Relaxed structures from a DFT study of Pt(MeCp)Me3 adsorbed on hydroxylated monoclinic HfO2(-111), with 2.3 terminal OH, 2.3 bridging OH and 2.3 H2O per nm²

They can include metastable forms and reference structures, such as a clean host or a free molecule. Learned potentials proposed many of the starting structures, and made any amorphous part.

A slab (C9H40Hf36O84Pt), relaxed in r2SCAN+rVV10 with the first 54 atoms held:
170
Lattice="11.8704 0 0 -4.9449 11.0328 0 0 0 32" pbc="T T F"
H 5.781 0.335 5.001
H 0.175 4.016 5.002
H 6.436 7.677 5
H 2.74 1.61 5.149
H 3.403 8.965 5.148
O 3.085 2.509 5.249
H 2.27 3.106 5.204
H 9.008 5.277 5.155
O -2.521 6.178 5.25
H 8.532 6.772 5.204
O 3.746 9.864 5.249
H 2.93 10.46 5.204
O 6.57 0.337 5.549
O 7.226 7.679 5.548
O 0.965 4.016 5.55
H 7.351 2.435 5.778
H 1.745 6.111 5.779
H -3.86 9.795 5.774
O 7.866 3.129 6.224
O 2.26 6.805 6.224
O -3.345 10.486 6.223
O 10.631 0.476 6.784
O 5.026 4.154 6.785
O -0.58 7.831 6.784
O 4.208 0.469 6.934
O -1.397 4.146 6.936
O 4.867 7.824 6.936
Hf 9.511 2.274 7.338
Hf 3.906 5.952 7.338
Hf -1.699 9.63 7.337
Hf 3.778 2.548 7.42
Hf -1.828 6.225 7.42
Hf 4.438 9.903 7.42
O 8.237 0.675 7.487
O 2.632 4.353 7.487
O -2.974 8.031 7.483
Hf 6.253 0.118 7.598
O 1.75 1.951 7.561
Hf 0.649 3.796 7.598
O 8.016 5.628 7.565
Hf 6.913 7.473 7.598
O 2.41 9.307 7.561
Hf 0.501 0.396 7.899
Hf 6.766 4.074 7.9
Hf 1.161 7.751 7.899
O 5.815 2.093 8.199
O 0.21 5.771 8.199
O 6.476 9.449 8.198
O -0.583 2.231 8.48
O 5.682 5.909 8.48
O 0.077 9.586 8.479
O 8.479 3.11 8.806
O 2.873 6.789 8.806
O -2.731 10.466 8.805
O 3.739 2.848 9.46
O -1.866 6.525 9.459
O 4.399 10.203 9.459
O 6.62 0.162 9.84
O 1.013 3.841 9.84
O 7.279 7.515 9.838
O 0.204 0.295 10.023
O 6.471 3.969 10.022
O 0.865 7.646 10.022
Hf 5.462 1.995 10.361
Hf -0.142 5.67 10.358
Hf 6.122 9.35 10.36
O 4.206 0.415 10.605
Hf -0.267 2.296 10.629
O -1.4 4.091 10.602
Hf 6 5.97 10.616
O 4.866 7.768 10.605
Hf 0.397 9.647 10.616
O 9.648 1.682 10.819
Hf 8.513 3.483 10.812
O 4.04 5.361 10.81
Hf 2.904 7.161 10.811
O -1.563 9.038 10.812
Hf -2.702 10.841 10.806
Hf 8.394 0.099 11.039
Hf 2.787 3.781 11.04
Hf -2.818 7.459 11.035
O 1.77 1.809 11.392
O 8.037 5.48 11.394
O 2.434 9.157 11.395
O 7.235 1.939 11.576
O 1.625 5.613 11.578
O -3.978 9.296 11.567
O 4.517 2.934 11.94
O -1.091 6.597 11.94
O 5.172 10.275 11.941
O -0.255 2.654 12.648
O 6.016 6.316 12.632
O 0.415 9.996 12.626
O 3.236 7.213 12.943
O -2.374 10.895 12.936
O 8.844 3.543 12.956
O 2.437 3.679 13.192
O -3.177 7.365 13.176
O 3.093 11.026 13.186
Hf 1.484 1.695 13.513
Hf 7.749 5.38 13.512
Hf 2.145 9.054 13.521
O 0.234 0.135 13.849
Hf 7.599 1.96 13.801
Hf 1.994 5.643 13.81
O 0.899 7.494 13.835
Hf -3.615 9.325 13.802
O 5.608 1.411 13.881
O 6.513 3.816 13.888
O 6.271 8.763 13.914
Hf 4.475 3.22 13.974
O 0.01 5.089 13.965
Hf -1.131 6.914 13.963
Hf 5.131 10.577 13.977
Hf 4.995 7.175 14.102
Hf -0.608 10.857 14.09
Hf -1.275 3.495 14.15
O 9.638 1.609 14.484
O 4.039 5.293 14.49
O -1.572 8.978 14.476
O 3.228 1.621 14.631
O -2.387 5.34 14.61
O 3.882 8.973 14.636
O 0.44 2.613 15.172
O 6.664 6.331 15.206
O 1.044 10.007 15.193
H 0.953 3.291 15.639
H 7.173 7.046 15.63
H 1.561 10.716 15.623
O 7.237 1.629 15.832
O 1.696 5.482 15.877
O -3.937 9.091 15.853
O -0.413 7.006 16.147
H 5.965 2.582 16.179
O 5.163 3.202 16.165
H 0.428 6.445 16.191
H -0.11 7.924 16.213
H 6.632 10.019 16.204
O 5.803 10.594 16.161
H 11.051 0.471 16.294
H 5.529 4.091 16.268
H 8.01 1.689 16.403
H 2.504 5.506 16.398
H -3.152 9.082 16.408
H -0.911 4.637 16.516
H 8.268 4.567 16.69
C -1.493 3.97 17.137
C 8.951 3.971 17.278
H 0.825 1.981 17.704
H -2.508 7.072 17.837
C -0.951 3.09 18.136
H 1.109 3.666 18.118
C 8.611 3.103 18.344
C 0.493 2.795 18.354
H 7.613 2.872 18.684
C 9.833 2.564 18.874
C -2.796 6.799 18.854
H 7.987 6.778 18.946
H 0.124 6.35 19.019
Pt -2.048 4.916 19.188
H 0.684 2.504 19.387
H -2.389 7.526 19.557
H 9.914 1.866 19.694
C -0.357 5.861 19.869
H 0.311 5.105 20.288
H -0.578 6.604 20.634
C 9.139 5.132 21.114
H 8.133 4.713 21.17
H -2.765 6.18 21.41
H 9.8 4.591 21.792

A slab (C9H40Hf36O84Pt), relaxed in r2SCAN+rVV10 with the first 54 atoms held:
170
Lattice="11.8704 0 0 -4.9449 11.0328 0 0 0 32" pbc="T T F"
H 5.781 0.335 5.001
H 0.175 4.016 5.002
H 6.436 7.677 5
H 2.74 1.61 5.149
H 3.403 8.965 5.148
O 3.085 2.509 5.249
H 2.27 3.106 5.204
H 9.008 5.277 5.155
O -2.521 6.178 5.25
H 8.532 6.772 5.204
O 3.746 9.864 5.249
H 2.93 10.46 5.204
O 6.57 0.337 5.549
O 7.226 7.679 5.548
O 0.965 4.016 5.55
H 7.351 2.435 5.778
H 1.745 6.111 5.779
H -3.86 9.795 5.774
O 7.866 3.129 6.224
O 2.26 6.805 6.224
O -3.345 10.486 6.223
O 10.631 0.476 6.784
O 5.026 4.154 6.785
O -0.58 7.831 6.784
O 4.208 0.469 6.934
O -1.397 4.146 6.936
O 4.867 7.824 6.936
Hf 9.511 2.274 7.338
Hf 3.906 5.952 7.338
Hf -1.699 9.63 7.337
Hf 3.778 2.548 7.42
Hf -1.828 6.225 7.42
Hf 4.438 9.903 7.42
O 8.237 0.675 7.487
O 2.632 4.353 7.487
O -2.974 8.031 7.483
Hf 6.253 0.118 7.598
O 1.75 1.951 7.561
Hf 0.649 3.796 7.598
O 8.016 5.628 7.565
Hf 6.913 7.473 7.598
O 2.41 9.307 7.561
Hf 0.501 0.396 7.899
Hf 6.766 4.074 7.9
Hf 1.161 7.751 7.899
O 5.815 2.093 8.199
O 0.21 5.771 8.199
O 6.476 9.449 8.198
O -0.583 2.231 8.48
O 5.682 5.909 8.48
O 0.077 9.586 8.479
O 8.479 3.11 8.806
O 2.873 6.789 8.806
O -2.731 10.466 8.805
O 3.74 2.848 9.461
O -1.866 6.524 9.458
O 4.398 10.204 9.458
O 6.619 0.163 9.84
O 1.014 3.84 9.84
O 7.279 7.515 9.838
O 0.204 0.295 10.023
O 6.471 3.969 10.022
O 0.864 7.646 10.021
Hf 5.463 1.995 10.361
Hf -0.141 5.67 10.357
Hf 6.121 9.35 10.358
O 4.206 0.415 10.604
Hf -0.267 2.297 10.634
O -1.399 4.091 10.603
Hf 6 5.969 10.616
O 4.866 7.768 10.604
Hf 0.396 9.647 10.617
O 9.647 1.683 10.821
Hf 8.514 3.484 10.813
O 4.041 5.36 10.812
Hf 2.903 7.16 10.809
O -1.563 9.039 10.811
Hf -2.702 10.843 10.807
Hf 8.393 0.1 11.038
Hf 2.787 3.78 11.041
Hf -2.818 7.458 11.033
O 1.769 1.809 11.394
O 8.038 5.48 11.395
O 2.432 9.156 11.393
O 7.237 1.941 11.577
O 1.625 5.613 11.576
O -3.978 9.296 11.566
O 4.517 2.928 11.942
O -1.089 6.599 11.938
O 5.17 10.275 11.937
O 6.017 6.316 12.628
O 0.414 9.996 12.628
O -0.252 2.659 12.652
O 3.23 7.215 12.941
O -2.371 10.896 12.936
O 8.847 3.551 12.962
O 2.439 3.679 13.192
O -3.175 7.365 13.173
O 3.083 11.022 13.184
Hf 1.483 1.698 13.517
Hf 7.748 5.383 13.518
Hf 2.144 9.054 13.52
O 0.238 0.133 13.846
Hf 7.606 1.962 13.8
Hf 1.993 5.641 13.81
O 0.898 7.494 13.846
Hf -3.615 9.323 13.794
O 5.614 1.411 13.9
O 6.511 3.818 13.877
O 0.007 5.089 13.948
O 6.271 8.761 13.902
Hf 4.477 3.22 13.974
Hf -1.129 6.913 13.96
Hf 5.13 10.577 13.968
Hf 4.992 7.178 14.093
Hf -0.609 10.857 14.093
Hf -1.272 3.504 14.157
O 9.643 1.593 14.446
O 4.039 5.295 14.487
O -1.574 8.978 14.48
O 3.229 1.622 14.632
O -2.388 5.35 14.621
O 3.882 8.976 14.636
O 0.43 2.606 15.181
O 6.653 6.343 15.201
O 1.042 10.001 15.199
H 7.152 7.075 15.609
H 1.559 10.702 15.634
H 0.935 3.268 15.68
O 7.27 1.693 15.846
O -3.948 9.06 15.845
O 1.687 5.461 15.869
H 11.133 0.471 16.232
H 5.979 2.622 16.193
O 5.175 3.236 16.164
H 5.55 4.127 16.221
H 0.404 6.389 16.194
O -0.416 6.984 16.156
H -0.069 7.887 16.201
H 6.625 9.999 16.194
O 5.823 10.611 16.151
H 8.036 1.684 16.427
H 9.256 3.474 16.371
H 2.487 5.469 16.402
H -3.165 9.075 16.402
H -1.025 4.25 16.755
H -2.811 6.631 16.894
C 10.073 3.551 17.098
H 10.512 2.571 17.274
H 6.705 5.608 17.687
C 8.764 6.438 17.914
C 7.537 5.846 18.33
H 7.373 2.543 18.648
H 8.945 1.713 18.69
Pt 9.256 4.368 18.8
C 8.362 2.534 19.112
C -2.288 6.634 19.056
H -1.298 7.062 19.059
H -0.066 4.019 19.368
H -0.907 2.464 19.549
C -0.972 3.535 19.738
C 7.586 5.677 19.753
H 5.971 4.316 20.109
H 8.257 2.364 20.186
C 8.848 6.157 20.194
C 6.492 5.134 20.608
H -1.061 3.699 20.812
H 5.756 5.912 20.824
H -2.682 6.164 21.219
H 6.879 4.766 21.558

A slab (C9H40Hf36O84Pt), relaxed in r2SCAN+rVV10 with the first 54 atoms held:
170
Lattice="11.8704 0 0 -4.9449 11.0328 0 0 0 32" pbc="T T F"
H 5.781 0.335 5.001
H 0.175 4.016 5.002
H 6.436 7.677 5
H 2.74 1.61 5.149
H 3.403 8.965 5.148
O 3.085 2.509 5.249
H 2.27 3.106 5.204
H 9.008 5.277 5.155
O -2.521 6.178 5.25
H 8.532 6.772 5.204
O 3.746 9.864 5.249
H 2.93 10.46 5.204
O 6.57 0.337 5.549
O 7.226 7.679 5.548
O 0.965 4.016 5.55
H 7.351 2.435 5.778
H 1.745 6.111 5.779
H -3.86 9.795 5.774
O 7.866 3.129 6.224
O 2.26 6.805 6.224
O -3.345 10.486 6.223
O 10.631 0.476 6.784
O 5.026 4.154 6.785
O -0.58 7.831 6.784
O 4.208 0.469 6.934
O -1.397 4.146 6.936
O 4.867 7.824 6.936
Hf 9.511 2.274 7.338
Hf 3.906 5.952 7.338
Hf -1.699 9.63 7.337
Hf 3.778 2.548 7.42
Hf -1.828 6.225 7.42
Hf 4.438 9.903 7.42
O 8.237 0.675 7.487
O 2.632 4.353 7.487
O -2.974 8.031 7.483
Hf 6.253 0.118 7.598
O 1.75 1.951 7.561
Hf 0.649 3.796 7.598
O 8.016 5.628 7.565
Hf 6.913 7.473 7.598
O 2.41 9.307 7.561
Hf 0.501 0.396 7.899
Hf 6.766 4.074 7.9
Hf 1.161 7.751 7.899
O 5.815 2.093 8.199
O 0.21 5.771 8.199
O 6.476 9.449 8.198
O -0.583 2.231 8.48
O 5.682 5.909 8.48
O 0.077 9.586 8.479
O 8.479 3.11 8.806
O 2.873 6.789 8.806
O -2.731 10.466 8.805
O 3.738 2.848 9.46
O -1.864 6.527 9.459
O 4.399 10.204 9.46
O 6.62 0.161 9.839
O 1.015 3.839 9.84
O 7.278 7.52 9.839
O 0.205 0.292 10.021
O 6.468 3.97 10.023
O 0.866 7.648 10.023
Hf 5.462 1.995 10.36
Hf -0.141 5.672 10.36
Hf 6.121 9.35 10.359
O 4.206 0.413 10.602
Hf -0.265 2.292 10.617
O -1.399 4.092 10.603
Hf 5.998 5.974 10.628
O 4.864 7.77 10.603
Hf 0.397 9.647 10.617
O 9.646 1.683 10.812
Hf 8.509 3.485 10.807
O 4.041 5.359 10.816
Hf 2.907 7.161 10.814
O -1.563 9.039 10.814
Hf -2.7 10.84 10.808
Hf 8.392 0.103 11.04
Hf 2.788 3.777 11.041
Hf -2.816 7.458 11.035
O 1.771 1.803 11.395
O 8.037 5.485 11.386
O 2.434 9.158 11.399
O 7.231 1.94 11.573
O 1.63 5.616 11.577
O -3.98 9.293 11.575
O 4.512 2.918 11.944
O -1.09 6.601 11.939
O 5.175 10.28 11.943
O -0.248 2.643 12.629
O 6.009 6.327 12.641
O 0.416 10.004 12.629
O 8.838 3.54 12.937
O -2.375 10.894 12.938
O 3.24 7.221 12.959
O 8.036 0.008 13.187
O 2.426 3.671 13.19
O -3.164 7.358 13.182
Hf 1.483 1.699 13.521
Hf 7.749 5.379 13.506
Hf 2.144 9.055 13.522
Hf 7.598 1.973 13.807
Hf 1.998 5.642 13.804
Hf -3.613 9.322 13.797
O 0.239 0.14 13.861
O 5.617 1.409 13.926
O 6.504 3.817 13.87
O 0.007 5.091 13.907
O 0.898 7.495 13.858
O 6.271 8.772 13.933
Hf 4.474 3.224 13.977
Hf -1.131 6.9 13.971
Hf 5.13 10.587 13.972
Hf -1.27 3.503 14.095
Hf 4.998 7.185 14.148
Hf -0.611 10.856 14.096
O 9.639 1.625 14.486
O 4.039 5.272 14.463
O -1.571 8.979 14.484
O 3.219 1.617 14.631
O 9.49 5.301 14.634
O 3.88 9.006 14.624
O 6.727 6.33 15.143
O 0.383 2.65 15.2
O 1.042 9.999 15.204
H 0.899 3.349 15.638
H 7.222 7.032 15.598
H 1.56 10.694 15.644
O 7.285 1.767 15.868
O 1.658 5.411 15.851
O -3.917 9.08 15.862
H 11.125 0.508 16.232
H 5.958 2.631 16.206
O 5.105 3.175 16.176
H 0.362 6.327 16.194
O -0.445 6.938 16.158
H -0.079 7.832 16.233
H 6.649 10.048 16.201
O 5.835 10.639 16.163
H 8.083 1.763 16.403
H 5.358 4.077 16.424
H 2.419 5.417 16.44
H 4.363 6.553 16.403
H -3.094 9.125 16.358
H 5.452 7.972 16.757
H 7.402 4.631 16.875
C 4.688 7.294 17.146
H 3.823 7.891 17.434
H 8.266 7.041 17.69
C 7.33 5.009 17.882
H 3.651 4.457 18.097
C 7.804 6.292 18.317
H 2.853 5.993 18.536
Pt 5.5 6.228 18.721
C 3.658 5.302 18.791
H 6.364 3.356 19.018
C 6.818 4.336 19.018
C 7.602 6.401 19.714
H 3.572 7.8 19.684
H 5.14 8.637 19.693
H 3.486 4.929 19.802
C 4.636 7.689 19.89
H -3.751 8.456 19.994
C 6.961 5.191 20.152
C 8.011 7.542 20.579
H 4.767 7.407 20.936
H -2.897 7.331 21.053
H 6.687 4.954 21.169
H 7.285 7.726 21.371

A slab (C9H40Hf36O84Pt), relaxed in r2SCAN+rVV10 with the first 54 atoms held:
170
Lattice="11.8704 0 0 -4.9449 11.0328 0 0 0 32" pbc="T T F"
H 5.781 0.335 5.001
H 0.175 4.016 5.002
H 6.436 7.677 5
H 2.74 1.61 5.149
H 3.403 8.965 5.148
O 3.085 2.509 5.249
H 2.27 3.106 5.204
H 9.008 5.277 5.155
O -2.521 6.178 5.25
H 8.532 6.772 5.204
O 3.746 9.864 5.249
H 2.93 10.46 5.204
O 6.57 0.337 5.549
O 7.226 7.679 5.548
O 0.965 4.016 5.55
H 7.351 2.435 5.778
H 1.745 6.111 5.779
H -3.86 9.795 5.774
O 7.866 3.129 6.224
O 2.26 6.805 6.224
O -3.345 10.486 6.223
O 10.631 0.476 6.784
O 5.026 4.154 6.785
O -0.58 7.831 6.784
O 4.208 0.469 6.934
O -1.397 4.146 6.936
O 4.867 7.824 6.936
Hf 9.511 2.274 7.338
Hf 3.906 5.952 7.338
Hf -1.699 9.63 7.337
Hf 3.778 2.548 7.42
Hf -1.828 6.225 7.42
Hf 4.438 9.903 7.42
O 8.237 0.675 7.487
O 2.632 4.353 7.487
O -2.974 8.031 7.483
Hf 6.253 0.118 7.598
O 1.75 1.951 7.561
Hf 0.649 3.796 7.598
O 8.016 5.628 7.565
Hf 6.913 7.473 7.598
O 2.41 9.307 7.561
Hf 0.501 0.396 7.899
Hf 6.766 4.074 7.9
Hf 1.161 7.751 7.899
O 5.815 2.093 8.199
O 0.21 5.771 8.199
O 6.476 9.449 8.198
O -0.583 2.231 8.48
O 5.682 5.909 8.48
O 0.077 9.586 8.479
O 8.479 3.11 8.806
O 2.873 6.789 8.806
O -2.731 10.466 8.805
O 3.737 2.848 9.458
O -1.866 6.527 9.461
O 4.4 10.2 9.458
O 6.618 0.16 9.838
O 1.014 3.841 9.84
O 7.279 7.518 9.84
O 0.204 0.29 10.021
O 6.469 3.973 10.023
O 0.866 7.647 10.022
Hf 5.461 1.994 10.358
Hf -0.143 5.673 10.36
Hf 6.124 9.347 10.358
O 4.205 0.413 10.605
Hf -0.265 2.292 10.616
O -1.399 4.093 10.604
Hf 5.998 5.974 10.634
O 4.866 7.769 10.604
Hf 0.395 9.646 10.615
O 9.647 1.683 10.811
Hf 8.509 3.488 10.807
O 4.042 5.36 10.819
Hf 2.909 7.162 10.813
O -1.565 9.038 10.811
Hf -2.702 10.837 10.809
Hf 8.393 0.103 11.033
Hf 2.787 3.777 11.039
Hf -2.818 7.458 11.041
O 1.772 1.801 11.393
O 8.035 5.486 11.394
O 2.433 9.157 11.395
O 7.232 1.941 11.566
O 1.631 5.619 11.577
O -3.98 9.29 11.577
O 4.51 2.922 11.937
O -1.088 6.605 11.942
O 5.176 10.277 11.938
O -0.247 2.641 12.628
O 0.411 9.991 12.627
O 6.013 6.335 12.653
O 8.839 3.54 12.935
O -2.376 10.892 12.941
O 3.242 7.227 12.962
O 8.036 0.009 13.172
O 2.422 3.666 13.184
O -3.166 7.357 13.192
Hf 1.483 1.698 13.52
Hf 7.749 5.375 13.517
Hf 2.144 9.059 13.517
O 0.237 0.139 13.847
Hf 7.594 1.968 13.793
Hf 2.001 5.639 13.8
Hf -3.612 9.319 13.812
O 5.61 1.407 13.897
O 6.504 3.809 13.851
O 0.01 5.088 13.902
O 0.905 7.496 13.881
O 6.272 8.767 13.948
Hf 4.469 3.221 13.968
Hf -1.128 6.897 13.974
Hf 5.133 10.589 13.962
Hf -1.27 3.502 14.093
Hf -0.613 10.855 14.092
Hf 4.993 7.182 14.159
O 4.038 5.269 14.445
O 9.635 1.624 14.482
O -1.565 8.973 14.49
O 3.221 1.62 14.635
O -2.376 5.299 14.631
O 3.878 9.024 14.621
O 0.381 2.644 15.199
O 6.699 6.286 15.179
O 1.054 10.03 15.194
H 0.899 3.344 15.636
H 1.561 10.762 15.594
H 7.201 6.949 15.679
O 7.26 1.684 15.843
O 1.666 5.383 15.848
O -3.92 9.142 15.871
H 11.14 0.532 16.204
H 5.961 2.632 16.194
O 5.162 3.246 16.153
H 5.53 4.137 16.238
H 0.377 6.3 16.193
O -0.438 6.903 16.169
H -0.082 7.8 16.238
H 6.666 10.067 16.196
O 5.846 10.662 16.157
H 8.048 1.708 16.393
H 2.431 5.371 16.431
H 3.703 7.12 16.363
H -3.121 9.154 16.405
H 5.236 7.981 16.786
C 4.512 7.221 17.097
H 5.012 6.264 17.236
H 3.681 10.438 17.284
H 1.289 9.216 17.391
C 1.949 9.371 18.23
C 3.201 10.065 18.176
H 3.513 5.233 18.559
H 1.884 5.943 18.659
Pt 3.63 7.893 18.832
C 2.897 5.979 19.066
H 0.055 7.657 19.304
H 6.21 7.691 19.324
C 3.743 10.1 19.482
H 5.46 6.098 19.556
C 1.713 8.983 19.581
C 5.343 7.167 19.73
H 4.684 10.543 19.766
H 2.869 5.733 20.129
C 0.505 8.271 20.085
H -0.247 8.992 20.417
C 2.83 9.414 20.355
H 5.277 7.347 20.803
H 0.746 7.627 20.931
H 2.943 9.284 21.421
